Relaxed point defects in Hf3ZrO8 (P-1)

Each is one defect in a periodic cell, named by the atoms that it adds and removes. Nearby atoms may have rearranged, and its site needn't be the most stable one. Unless it was free, the lattice is the bulk crystal's, which may come from another functional.

One interstitial Cu atom (CuHf24O64Zr8, charge +3), loosely relaxed in r2SCAN:
97
Lattice="1.7794 10.4583 -0.0022 -9.3587 5.2644 0.0025 -0.8717 -5.2199 10.3862" pbc="T T T"
Hf -0.455 4.146 0.179
Hf -5.575 4.165 0.215
Hf -4.695 9.388 0.225
Hf 0.438 9.354 0.206
O -2.088 0.778 0.866
O -6.353 6.026 0.948
O -1.188 6.041 0.863
O -5.436 11.263 0.878
O -4.451 2.518 1.23
O -7.799 12.949 1.241
O -9.124 5.131 1.303
O -4.008 5.148 1.316
O -8.658 7.734 1.264
O -3.565 7.732 1.253
O -8.248 10.372 1.294
O -3.126 10.363 1.337
O -6.771 3.398 1.689
O -1.603 3.406 1.689
O -5.881 8.633 1.731
O -0.702 8.635 1.735
Hf -0.914 1.508 2.327
Hf -5.071 6.763 2.338
Hf -0.004 6.73 2.37
Hf -4.239 12.007 2.353
Zr -7.657 8.963 2.709
Zr -8.498 3.67 2.779
Zr -3.328 3.736 2.784
Zr -2.42 8.948 2.786
O -2.609 1.807 3.427
O -1.716 7.015 3.457
O -5.955 12.198 3.485
O -6.813 7.072 3.611
O -0.354 0.028 3.794
O 0.71 5.289 3.847
O 0.169 2.65 3.914
O -4.928 2.781 3.917
O -4.482 5.406 3.86
O -3.546 10.653 3.873
O 1.073 7.886 3.956
O -4.023 8.001 3.957
O -2.166 4.434 4.328
O -7.317 4.46 4.305
O -6.322 9.527 4.382
O -1.326 9.641 4.378
Hf -3.719 1.174 4.968
Hf -8.31 6.178 4.969
Hf -2.876 6.345 4.974
Hf -7.14 11.566 5.027
Cu -6.345 7.867 5.187
Hf -5.55 4.167 5.348
Hf -1.392 -1.163 5.404
Hf -0.456 4.124 5.398
Hf -4.381 9.554 5.405
O -2.005 0.828 5.995
O -1.166 6.035 6.044
O -6.369 6.208 5.991
O -7.152 0.814 6.073
O -4.405 2.582 6.415
O -8.667 7.732 6.417
O -9.541 2.494 6.46
O -9.144 5.08 6.501
O -4.042 5.181 6.525
O -3.5 7.819 6.457
O -8.208 10.328 6.514
O -4.756 -0.018 6.579
O -5.877 8.661 6.763
O -2.501 -1.796 6.947
O -6.736 3.535 6.888
O -1.616 3.455 6.915
Zr -0.912 1.522 7.585
Zr -5.971 1.607 7.598
Zr -0.004 6.733 7.587
Zr -5.033 6.77 7.665
Hf -4.196 -1.497 8.047
Hf -8.451 3.726 8.02
Hf -3.328 3.74 8.002
Hf -7.619 8.971 8.036
O -2.629 1.836 8.637
O -6.809 7.101 8.643
O -7.698 1.877 8.687
O -1.728 7.064 8.683
O -0.206 0.107 9.035
O -0.659 -2.506 9.144
O -5.345 0.144 9.073
O 0.234 2.738 9.119
O -4.892 2.786 9.133
O 0.676 5.322 9.055
O -4.442 5.362 9.08
O -4.032 8 9.11
O -6.336 9.708 9.425
O -3.023 -0.766 9.508
O -2.143 4.429 9.509
O -7.254 4.471 9.496
Hf -7.996 6.346 10.148
Hf -8.894 1.111 10.161
Hf -3.769 1.117 10.166
Hf -2.877 6.324 10.192

One interstitial Cu atom (CuHf24O64Zr8, charge -1), loosely relaxed in r2SCAN:
97
Lattice="1.7794 10.4583 -0.0022 -9.3587 5.2644 0.0025 -0.8717 -5.2199 10.3862" pbc="T T T"
Hf -5.569 4.163 0.217
Hf -0.439 4.163 0.216
Hf -4.671 9.414 0.182
Hf 0.452 9.389 0.2
O -2.102 0.805 0.902
O -1.19 6.047 0.886
O -6.307 6.063 0.873
O -5.428 11.286 0.879
O -3.545 7.759 1.182
O -7.77 12.982 1.245
O -4.446 2.516 1.26
O -9.139 5.166 1.336
O -3.994 5.156 1.317
O -8.685 7.753 1.269
O -8.235 10.382 1.328
O -3.12 10.384 1.304
O -6.734 3.441 1.729
O -1.622 3.427 1.708
O -0.692 8.636 1.685
O -5.864 8.661 1.685
Hf -5.08 6.801 2.294
Hf -0.91 1.542 2.371
Hf -0.001 6.759 2.382
Hf -4.233 12.008 2.376
Zr -8.474 3.732 2.808
Zr -3.348 3.746 2.827
Zr -7.594 8.978 2.811
Zr -2.392 9.005 2.788
O -6.878 7.005 3.448
O -2.607 1.837 3.482
O -1.666 7.058 3.49
O -5.949 12.278 3.466
O -4.522 5.386 3.828
O -3.897 8.037 3.776
O -0.294 0.113 3.853
O 0.171 2.726 3.948
O -4.942 2.76 3.948
O 0.651 5.346 3.859
O 1.088 7.948 3.941
O -3.563 10.638 3.856
O -7.306 4.45 4.326
O -2.173 4.483 4.323
O -6.378 9.677 4.303
O -1.25 9.702 4.331
Hf -3.797 1.129 4.986
Hf -8.159 6.285 5.018
Hf -2.955 6.402 4.997
Cu -5.687 7.082 4.986
Hf -7.117 11.565 4.979
Hf -1.351 -1.102 5.417
Hf -5.596 4.134 5.449
Hf -0.461 4.172 5.413
Hf -4.637 9.354 5.403
O -7.19 0.819 6.04
O -2.072 0.837 6.057
O -1.198 6.05 6.084
O -6.579 5.841 6.298
O -9.536 2.524 6.449
O -4.425 2.551 6.448
O -4.831 -0.05 6.54
O -9.176 5.117 6.526
O -4.01 5.132 6.493
O -8.671 7.775 6.459
O -3.284 7.856 6.507
O -8.223 10.366 6.516
O -6.793 3.362 6.878
O -1.642 3.459 6.899
O -2.457 -1.753 6.957
O -5.779 8.865 7.079
Zr -5.096 6.889 7.484
Zr -6.013 1.521 7.559
Zr -0.9 1.55 7.579
Zr 0.003 6.767 7.565
Hf -4.207 -1.472 8.02
Hf -8.454 3.737 8.012
Hf -3.351 3.768 8.003
Hf -7.553 8.999 8.033
O -7.732 1.849 8.688
O -2.607 1.88 8.675
O -6.837 7.142 8.686
O -1.672 7.109 8.722
O -4.429 5.381 9.035
O -0.643 -2.457 9.149
O -5.335 0.144 9.079
O -0.205 0.141 9.059
O -4.914 2.787 9.097
O 0.207 2.771 9.139
O 0.684 5.371 9.061
O -3.986 8.016 9.151
O -2.988 -0.735 9.504
O -7.249 4.488 9.473
O -2.121 4.477 9.483
O -6.401 9.703 9.577
Hf -7.993 6.382 10.149
Hf -8.899 1.141 10.186
Hf -3.762 1.127 10.154
Hf -2.894 6.358 10.154

One interstitial Cu atom (CuHf48O128Zr16, charge +1), relaxed in r2SCAN:
193
Lattice="-8.469 10.4936 0.0014 -10.2303 0.0445 10.3886 10.2664 -0.026 10.3815" pbc="T T T"
O -4 5.135 1.33
O -8.245 10.377 1.315
O -1.627 3.404 1.696
O -5.858 8.65 1.704
Hf -0.908 1.519 2.361
Hf -5.118 6.775 2.381
Zr -3.344 3.717 2.814
Zr -7.59 8.938 2.793
O -2.611 1.8 3.471
O -6.837 7.043 3.472
O -0.273 0.076 3.832
O -4.93 2.746 3.943
O 0.136 2.69 3.908
O -4.469 5.377 3.867
O -9.168 7.968 3.944
O -4.035 7.979 3.944
O -2.147 4.447 4.317
O -7.27 4.454 4.332
O -11.518 9.699 4.331
O -6.381 9.656 4.309
Hf 1.278 0.967 4.929
Hf -3.789 1.106 4.976
Hf -8.018 6.344 4.98
Hf -2.897 6.342 4.974
Hf -5.552 4.169 5.415
Hf -0.458 4.157 5.391
Hf -9.813 9.385 5.412
Hf -4.657 9.4 5.413
Cu 2.296 3.276 5.512
O -2.066 0.806 6.058
O 3.031 0.809 6.061
O -1.17 6.037 6.056
O -6.299 6.06 6.065
O -4.403 2.532 6.449
O 0.745 2.5 6.41
O -3.519 7.764 6.443
O -9.098 5.139 6.529
O -3.966 5.131 6.525
O 1.165 5.098 6.549
O -8.649 7.767 6.452
O -13.334 10.396 6.528
O -8.225 10.359 6.509
O -3.092 10.368 6.525
O -1.6 3.435 6.907
O -6.734 3.464 6.914
O -10.981 8.705 6.916
O -5.85 8.697 6.902
O -0.726 8.669 6.904
O 3.58 3.5 6.988
Zr -0.891 1.526 7.567
Zr 4.26 1.508 7.579
Zr -5.996 1.552 7.573
Zr -10.231 6.793 7.582
Zr -5.108 6.782 7.57
Zr 0.015 6.766 7.572
Hf -8.445 3.745 8.015
Hf -3.325 3.731 8.012
Hf -12.685 8.997 8.018
Hf -7.558 8.971 8.01
Hf -2.435 8.956 8.009
Hf 1.791 3.744 8.13
O -2.591 1.839 8.672
O -7.716 1.864 8.683
O 2.531 1.851 8.683
O -11.957 7.112 8.685
O -6.827 7.097 8.681
O -1.704 7.074 8.675
O -0.209 0.126 9.05
O -5.332 0.141 9.068
O 4.908 0.109 9.051
O 5.354 2.734 9.134
O -10.016 2.789 9.134
O -4.882 2.774 9.138
O 0.228 2.762 9.138
O -9.565 5.386 9.068
O -4.444 5.367 9.062
O 0.684 5.358 9.084
O -14.253 8.039 9.138
O -9.122 8.02 9.138
O -4 8.003 9.131
O 1.123 7.986 9.131
O 2.994 4.447 9.544
O -12.378 4.497 9.504
O -7.25 4.477 9.5
O -2.127 4.455 9.496
O -16.61 9.737 9.498
O -11.487 9.723 9.501
O -6.361 9.708 9.49
O -1.246 9.687 9.489
Hf -8.893 1.125 10.169
Hf -3.771 1.111 10.176
Hf 1.351 1.087 10.176
Hf 6.47 1.077 10.168
Hf -2.885 6.34 10.169
Hf 2.252 6.34 10.188
Hf -13.131 6.383 10.179
Hf -8.002 6.359 10.175
Hf 4.717 4.136 10.614
Hf -10.68 4.189 10.594
Hf -5.552 4.17 10.603
Hf -0.435 4.159 10.617
Hf -14.909 9.436 10.606
Hf -9.786 9.417 10.6
Hf -4.661 9.4 10.595
Hf 0.457 9.385 10.589
O -7.195 0.82 11.283
O -2.065 0.809 11.274
O 3.054 0.79 11.27
O 8.17 0.771 11.259
O -1.187 6.034 11.281
O 3.957 6.025 11.278
O -11.428 6.075 11.279
O -6.303 6.052 11.284
O -9.557 2.528 11.634
O -4.434 2.511 11.643
O 0.696 2.492 11.635
O 5.821 2.477 11.637
O -3.541 7.739 11.635
O 1.58 7.721 11.635
O -13.785 7.78 11.644
O -8.663 7.754 11.642
O -3.988 5.143 11.714
O 1.135 5.129 11.716
O -9.12 5.156 11.71
O -13.346 10.412 11.716
O -8.22 10.388 11.706
O -3.102 10.374 11.703
O -6.744 3.419 12.082
O -1.599 3.415 12.099
O 3.53 3.405 12.098
O -0.708 8.647 12.088
O -10.957 8.682 12.096
O -5.834 8.664 12.088
Hf -0.866 1.531 12.761
Hf 4.249 1.52 12.758
Hf -5.997 1.552 12.758
Hf -10.231 6.803 12.759
Hf -5.1 6.789 12.757
Hf 0.016 6.759 12.763
Zr -8.483 3.724 13.158
Zr -3.309 3.733 13.197
Zr 1.805 3.713 13.204
Zr -12.678 8.999 13.203
Zr -7.552 8.985 13.198
Zr -2.432 8.969 13.19
O -7.725 1.818 13.866
O -2.576 1.819 13.861
O 2.542 1.798 13.86
O -11.932 7.086 13.872
O -6.804 7.077 13.872
O -1.684 7.056 13.859
O -0.22 0.134 14.245
O 4.903 0.124 14.244
O -5.347 0.163 14.252
O 0.214 2.732 14.325
O -4.898 2.769 14.331
O -9.546 5.392 14.257
O -4.429 5.398 14.26
O 0.668 5.357 14.25
O -9.138 8 14.328
O -4.012 7.991 14.321
O -7.158 4.499 14.63
O -2.127 4.456 14.714
O -11.486 9.721 14.71
O -6.361 9.699 14.707
Hf -3.76 1.118 15.355
Hf 1.361 1.096 15.36
Hf -7.989 6.403 15.354
Hf -2.845 6.37 15.361
Hf -5.399 4.227 15.795
Hf -0.41 4.154 15.798
Hf -9.772 9.429 15.798
Hf -4.646 9.41 15.794
O -2.054 0.821 16.449
O 3.075 0.805 16.447
O -6.269 6.066 16.435
O -1.145 6.058 16.444
O 0.734 2.518 16.831
O -4.386 2.551 16.831
O -8.622 7.782 16.827
O -3.501 7.778 16.832
O -3.913 5.157 16.922
O -8.194 10.382 16.908
O -1.597 3.457 17.297
O -5.835 8.7 17.291
Zr -0.854 1.544 17.953
Zr -5.088 6.8 17.962
Hf -3.296 3.735 18.413
Hf -7.54 8.988 18.396
O -2.578 1.857 19.067
O -6.815 7.098 19.063
O -0.189 0.132 19.441
O -4.427 5.379 19.45

One interstitial Cu atom (CuHf48O128Zr16, charge +2, atomic moments summing to 0.9 μB), relaxed in r2SCAN:
193
Lattice="-8.469 10.4936 0.0014 -10.2303 0.0445 10.3886 10.2664 -0.026 10.3815" pbc="T T T"
O -4.009 5.137 1.328
O -8.247 10.379 1.317
O -1.622 3.402 1.698
O -5.861 8.647 1.707
Hf -0.929 1.522 2.347
Hf -5.132 6.766 2.373
Zr -3.35 3.723 2.812
Zr -7.598 8.925 2.785
O -2.617 1.8 3.466
O -6.843 7.039 3.469
O -0.337 0.062 3.818
O 0.17 2.677 3.927
O -4.932 2.753 3.938
O -4.466 5.381 3.865
O -9.176 7.958 3.942
O -4.047 7.987 3.937
O -2.141 4.442 4.312
O -7.272 4.452 4.329
O -11.544 9.686 4.341
O -6.428 9.679 4.32
Hf 1.105 0.94 4.969
Hf -3.8 1.11 4.976
Hf -8.028 6.337 4.978
Hf -2.895 6.334 4.977
Hf -0.45 4.136 5.408
Hf -5.559 4.173 5.414
Hf -9.855 9.353 5.413
Hf -4.673 9.398 5.38
O -2.065 0.804 6.042
O 3.006 0.874 6.021
O -1.168 6.03 6.052
O -6.301 6.072 6.059
O -4.408 2.54 6.445
O 0.698 2.478 6.424
O -3.525 7.776 6.43
O -9.097 5.133 6.532
O -3.972 5.14 6.526
O 1.159 5.084 6.514
O -8.659 7.759 6.453
O -8.252 10.335 6.505
O -13.332 10.409 6.536
O -3.133 10.389 6.526
O 3.513 3.432 6.836
O -1.618 3.444 6.911
O -6.736 3.47 6.92
O -10.992 8.702 6.93
O -5.851 8.733 6.898
O -0.73 8.666 6.896
Zr -0.912 1.526 7.579
Zr 4.304 1.512 7.635
Zr -5.999 1.556 7.571
Zr -10.23 6.788 7.591
Zr -5.106 6.789 7.563
Zr 0.007 6.757 7.567
Hf -8.446 3.742 8.016
Hf -3.338 3.738 8.013
Hf 1.767 3.713 8.032
Hf -12.692 9.004 8.027
Hf -7.565 8.961 8.017
Hf -2.436 8.951 8.002
O -2.606 1.847 8.675
O 2.543 1.831 8.655
O -7.718 1.862 8.688
O -11.963 7.11 8.687
O -6.826 7.099 8.672
O -1.713 7.074 8.667
O -0.206 0.119 9.048
O -5.336 0.146 9.076
O 4.916 0.1 9.066
O 5.346 2.734 9.117
O -10.017 2.784 9.147
O -4.891 2.777 9.143
O 0.237 2.751 9.123
O 0.679 5.34 9.05
O -9.566 5.383 9.071
O -4.452 5.375 9.063
O -14.253 8.044 9.149
O -9.126 8.016 9.144
O -4.001 8.007 9.124
O 1.121 7.976 9.122
O 3.009 4.438 9.456
O -12.371 4.499 9.517
O -7.257 4.476 9.509
O -2.136 4.453 9.496
O -16.609 9.742 9.51
O -11.486 9.727 9.505
O -6.366 9.7 9.495
O -1.244 9.682 9.484
Hf -8.899 1.122 10.169
Hf -3.768 1.113 10.174
Hf 1.356 1.088 10.168
Hf 6.478 1.071 10.176
Hf -2.884 6.339 10.167
Hf 2.243 6.319 10.159
Hf -13.129 6.385 10.189
Hf -7.999 6.366 10.169
Hf 4.7 4.142 10.601
Hf -10.677 4.193 10.594
Hf -5.554 4.176 10.602
Hf -0.431 4.151 10.596
Hf -14.911 9.438 10.612
Hf -9.784 9.418 10.605
Hf -4.668 9.392 10.602
Hf 0.461 9.373 10.582
O -7.207 0.826 11.311
O -2.063 0.811 11.274
O 3.058 0.789 11.26
O 8.172 0.765 11.253
O -1.181 6.031 11.267
O 3.941 6.015 11.262
O -11.424 6.076 11.288
O -6.302 6.058 11.276
O -4.435 2.513 11.647
O 0.692 2.487 11.627
O 5.818 2.48 11.623
O -3.542 7.742 11.628
O 1.586 7.714 11.622
O -13.789 7.782 11.65
O -8.667 7.751 11.648
O -9.546 2.53 11.652
O -3.993 5.146 11.722
O 1.138 5.117 11.694
O -9.115 5.164 11.703
O -13.346 10.417 11.72
O -8.215 10.383 11.708
O -3.102 10.375 11.7
O -6.742 3.432 12.113
O -1.593 3.417 12.096
O 3.519 3.402 12.082
O -0.705 8.648 12.084
O -10.955 8.684 12.105
O -5.842 8.659 12.1
Hf -5.966 1.55 12.736
Hf 0.024 6.753 12.745
Hf -0.86 1.526 12.757
Hf 4.247 1.523 12.755
Hf -10.232 6.806 12.77
Hf -5.102 6.797 12.754
Zr -8.502 3.753 13.134
Zr -3.287 3.738 13.191
Zr 1.8 3.709 13.199
Zr -12.675 9 13.205
Zr -7.562 8.969 13.209
Zr -2.437 8.969 13.181
O -1.676 7.056 13.842
O -7.714 1.828 13.927
O -2.582 1.821 13.859
O 2.537 1.795 13.851
O -6.816 7.026 13.875
O -11.937 7.091 13.876
O -0.227 0.124 14.244
O 4.898 0.131 14.239
O 0.665 5.348 14.236
O -9.535 5.369 14.245
O -5.358 0.179 14.255
O 0.209 2.724 14.325
O -4.9 2.784 14.347
O -4.415 5.423 14.266
O -9.143 7.982 14.341
O -4.009 7.998 14.319
O -7.203 4.391 14.744
O -2.134 4.46 14.728
O -11.499 9.728 14.72
O -6.366 9.686 14.713
Hf -3.749 1.128 15.363
Hf 1.361 1.092 15.356
Hf -7.995 6.359 15.391
Hf -2.812 6.405 15.358
Cu -7.208 2.652 15.572
Hf -0.399 4.154 15.794
Hf -5.303 4.326 15.802
Hf -9.773 9.423 15.795
Hf -4.64 9.421 15.793
O 3.073 0.813 16.441
O -1.123 6.072 16.431
O -2.057 0.822 16.458
O -6.24 6.077 16.454
O 0.733 2.51 16.832
O -4.367 2.588 16.844
O -8.621 7.77 16.834
O -3.492 7.8 16.83
O -8.202 10.376 16.906
O -3.861 5.203 16.953
O -1.582 3.464 17.305
O -5.825 8.718 17.302
Zr -0.849 1.541 17.958
Zr -5.069 6.833 17.987
Hf -3.27 3.743 18.423
Hf -7.536 8.991 18.399
O -2.576 1.862 19.073
O -6.806 7.111 19.065
O -0.19 0.127 19.442
O -4.421 5.379 19.455

One interstitial Al atom (AlHf24O64Zr8, charge +3), loosely relaxed in r2SCAN:
97
Lattice="1.7794 10.4583 -0.0022 -9.3587 5.2644 0.0025 -0.8717 -5.2199 10.3862" pbc="T T T"
Hf -5.565 4.155 0.197
Hf -0.427 4.152 0.191
Hf -4.69 9.403 0.24
Hf 0.474 9.366 0.19
O -2.05 0.799 0.846
O -6.342 6.019 0.901
O -1.174 6.072 0.873
O -5.415 11.288 0.87
O -4.437 2.519 1.235
O -8.65 7.748 1.249
O -7.82 12.964 1.241
O -9.099 5.139 1.302
O -4 5.145 1.303
O -3.566 7.737 1.311
O -8.236 10.4 1.306
O -3.111 10.371 1.347
O -6.753 3.413 1.7
O -1.579 3.433 1.713
O -5.871 8.638 1.733
O -0.693 8.695 1.775
Hf -0.893 1.52 2.329
Hf -5.112 6.727 2.3
Hf -0.012 6.749 2.388
Hf -4.227 12.019 2.365
Zr -7.647 8.982 2.728
Zr -8.485 3.676 2.785
Zr -3.32 3.737 2.786
Zr -2.392 8.966 2.783
O -2.61 1.794 3.405
O -1.81 7.051 3.452
O -5.951 12.211 3.478
O -6.854 7.064 3.559
O -0.334 0.036 3.797
O 0.668 5.313 3.843
O -4.47 5.374 3.829
O 0.16 2.662 3.912
O -4.921 2.764 3.93
O -3.547 10.629 3.884
O 1.067 7.89 3.955
O -4.322 7.918 4.17
O -7.321 4.436 4.33
O -2.168 4.421 4.358
O -6.395 9.517 4.408
O -1.336 9.634 4.418
Hf -3.684 1.195 4.978
Hf -8.277 6.195 4.963
Hf -2.872 6.315 5.019
Al -6.032 7.788 4.979
Hf -7.132 11.545 5.004
Hf -1.367 -1.151 5.411
Hf -0.431 4.124 5.395
Hf -5.548 4.182 5.358
Hf -4.361 9.661 5.499
O -6.253 6.232 5.88
O -1.963 0.861 5.975
O -1.137 6.054 6.031
O -7.143 0.853 6.102
O -9.517 2.503 6.447
O -4.377 2.607 6.427
O -8.619 7.738 6.392
O -9.114 5.098 6.51
O -4.002 5.189 6.533
O -3.413 7.843 6.499
O -8.191 10.341 6.512
O -4.711 0.036 6.617
O -5.831 8.596 6.668
O -1.572 3.475 6.943
O -6.701 3.555 6.926
O -2.452 -1.764 6.978
Zr -0.883 1.536 7.59
Zr -5.941 1.647 7.64
Zr 0.025 6.74 7.586
Zr -5.009 6.778 7.653
Hf -8.438 3.735 8.021
Hf -3.299 3.741 8.012
Hf -7.549 8.955 7.98
Hf -4.157 -1.497 8.061
O -2.614 1.824 8.631
O -6.788 7.075 8.612
O -7.686 1.885 8.688
O -1.7 7.059 8.686
O -0.196 0.116 9.043
O 0.696 5.317 9.045
O -0.647 -2.501 9.141
O -5.33 0.143 9.08
O 0.283 2.745 9.102
O -4.418 5.356 9.081
O -4.006 7.99 9.119
O -4.864 2.785 9.17
O -6.321 9.697 9.409
O -3.009 -0.765 9.547
O -2.129 4.415 9.536
O -7.253 4.472 9.517
Hf -8.893 1.112 10.15
Hf -7.982 6.357 10.149
Hf -3.753 1.116 10.184
Hf -2.856 6.325 10.196

One interstitial Al atom (AlHf24O64Zr8, charge +1), loosely relaxed in r2SCAN:
97
Lattice="1.7794 10.4583 -0.0022 -9.3587 5.2644 0.0025 -0.8717 -5.2199 10.3862" pbc="T T T"
Hf -5.557 4.185 0.206
Hf -0.457 4.15 0.223
Hf -4.708 9.385 0.248
Hf 0.381 9.379 0.24
O -2.141 0.79 0.844
O -6.292 6.093 0.81
O -1.197 6.052 0.879
O -5.433 11.279 0.896
O -4.469 2.524 1.214
O -8.72 7.749 1.245
O -9.154 5.156 1.282
O -4.016 5.155 1.319
O -3.558 7.746 1.25
O -3.124 10.377 1.325
O -7.796 12.967 1.286
O -8.271 10.367 1.358
O -1.664 3.408 1.676
O -6.74 3.461 1.706
O -0.724 8.638 1.74
O -5.856 8.675 1.774
Hf -0.947 1.5 2.344
Hf 0.006 6.726 2.391
Hf -5.147 6.779 2.356
Hf -4.232 12.03 2.36
Zr -8.483 3.747 2.781
Zr -3.372 3.732 2.779
Zr -2.444 8.95 2.796
Zr -7.656 8.836 2.884
O -6.941 6.891 3.302
O -2.702 1.777 3.387
O -1.714 7.026 3.476
O -5.939 12.295 3.453
O -0.307 0.054 3.805
O -0.115 2.608 3.88
O -4.957 2.782 3.93
O 0.689 5.344 3.889
O -4.492 5.409 3.862
O 1.081 7.936 3.946
O -3.562 10.635 3.867
O -4.023 7.994 3.954
O -7.316 4.428 4.343
O -2.2 4.456 4.301
O -6.237 9.724 4.381
O -1.309 9.651 4.363
Hf -8.099 6.319 4.905
Hf -3.76 1.161 4.967
Hf -2.909 6.356 4.968
Hf -7.087 11.671 4.96
Hf -0.507 4.123 5.322
Hf -1.345 -1.087 5.39
Hf -5.58 4.207 5.388
Hf -4.444 9.492 5.396
Al -7.187 8.766 5.584
O -2.044 0.847 6.006
O -1.138 6.03 6.04
O -6.323 6.145 6.01
O -7.129 0.879 6.053
O -4.411 2.58 6.427
O -8.06 10.214 6.448
O -9.55 2.517 6.453
O -9.13 5.135 6.508
O -3.986 5.173 6.522
O -3.526 7.808 6.456
O -4.791 -0.04 6.559
O -8.579 7.759 6.561
O -5.925 8.7 6.831
O -2.501 -1.768 6.932
O -1.594 3.445 6.905
O -6.731 3.528 6.937
Zr -0.894 1.517 7.567
Zr -5.994 1.606 7.593
Zr -5.122 6.767 7.576
Zr -0.028 6.784 7.577
Hf -4.21 -1.476 8.038
Hf -3.336 3.735 7.991
Hf -8.464 3.759 8.012
Hf -7.635 8.962 8.232
O -2.619 1.835 8.643
O -7.746 1.868 8.648
O -6.831 7.106 8.734
O -1.731 7.082 8.664
O 0.651 5.35 9.032
O -4.477 5.37 9.047
O -0.679 -2.475 9.133
O -0.217 0.119 9.055
O -5.343 0.151 9.058
O -4.892 2.787 9.141
O -4.039 8.017 9.099
O 0.189 2.737 9.209
O -3.034 -0.763 9.512
O -2.166 4.444 9.491
O -7.286 4.45 9.536
O -6.371 9.72 9.53
Hf -3.772 1.129 10.173
Hf -8.904 1.165 10.178
Hf -8.03 6.318 10.228
Hf -2.926 6.338 10.156

One interstitial Al atom (AlHf24O64Zr8, charge +2, atomic moments summing to 0.6 μB), loosely relaxed in r2SCAN:
97
Lattice="1.7794 10.4583 -0.0022 -9.3587 5.2644 0.0025 -0.8717 -5.2199 10.3862" pbc="T T T"
Hf -5.554 4.185 0.217
Hf -0.473 4.157 0.208
Hf -4.7 9.393 0.231
Hf 0.384 9.385 0.237
O -2.126 0.802 0.858
O -6.311 6.088 0.855
O -1.197 6.059 0.869
O -5.435 11.279 0.886
O -4.46 2.527 1.225
O -9.151 5.161 1.288
O -4.015 5.161 1.321
O -8.707 7.758 1.255
O -3.57 7.753 1.251
O -8.266 10.371 1.332
O -3.123 10.382 1.324
O -7.803 12.97 1.271
O -6.744 3.448 1.706
O -1.642 3.422 1.7
O -0.724 8.643 1.738
O -5.865 8.687 1.758
Hf -0.939 1.515 2.356
Hf -0.007 6.735 2.384
Hf -5.143 6.788 2.367
Hf -4.238 12.023 2.357
Zr -8.492 3.726 2.763
Zr -3.379 3.733 2.771
Zr -7.65 8.892 2.794
Zr -2.446 8.954 2.79
O -2.662 1.798 3.418
O -6.909 6.978 3.391
O -5.954 12.265 3.445
O -1.72 7.026 3.471
O -0.299 0.056 3.804
O 0.002 2.649 3.912
O -4.949 2.771 3.928
O 0.692 5.328 3.87
O -4.499 5.409 3.861
O 1.076 7.933 3.943
O -3.573 10.63 3.867
O -4.027 7.997 3.952
O -7.304 4.411 4.324
O -2.221 4.46 4.311
O -6.299 9.656 4.394
O -1.311 9.656 4.359
Hf -8.092 6.24 4.908
Hf -3.759 1.158 4.968
Hf -2.924 6.371 4.966
Hf -7.104 11.662 4.959
Hf -0.565 4.154 5.334
Hf -1.359 -1.097 5.392
Hf -5.563 4.192 5.392
Hf -4.446 9.487 5.394
Al -7.186 8.748 5.632
O -2.036 0.847 6.008
O -7.145 0.857 6.042
O -1.144 6.044 6.036
O -6.323 6.124 6.019
O -4.407 2.577 6.427
O -8.075 10.193 6.431
O -9.559 2.506 6.452
O -9.128 5.125 6.502
O -3.98 5.169 6.524
O -8.54 7.76 6.475
O -3.533 7.81 6.456
O -4.799 -0.042 6.556
O -5.916 8.699 6.848
O -2.506 -1.762 6.939
O -1.582 3.443 6.913
O -6.738 3.51 6.922
Zr -0.898 1.513 7.57
Zr -6.001 1.598 7.585
Zr -5.116 6.759 7.583
Zr -0.035 6.794 7.589
Hf -4.221 -1.474 8.04
Hf -3.337 3.733 7.998
Hf -8.462 3.75 8.012
Hf -7.62 8.973 8.249
O -2.615 1.829 8.637
O -7.744 1.863 8.654
O -6.831 7.111 8.726
O -1.733 7.087 8.67
O -0.221 0.118 9.045
O 0.658 5.355 9.032
O -0.68 -2.476 9.138
O -5.353 0.153 9.061
O -4.888 2.785 9.134
O -4.473 5.367 9.051
O -4.041 8.013 9.108
O 0.193 2.741 9.182
O -3.047 -0.764 9.519
O -2.161 4.45 9.493
O -7.282 4.453 9.523
O -6.367 9.725 9.542
Hf -3.78 1.134 10.172
Hf -8.902 1.164 10.185
Hf -8.026 6.322 10.211
Hf -2.92 6.342 10.164
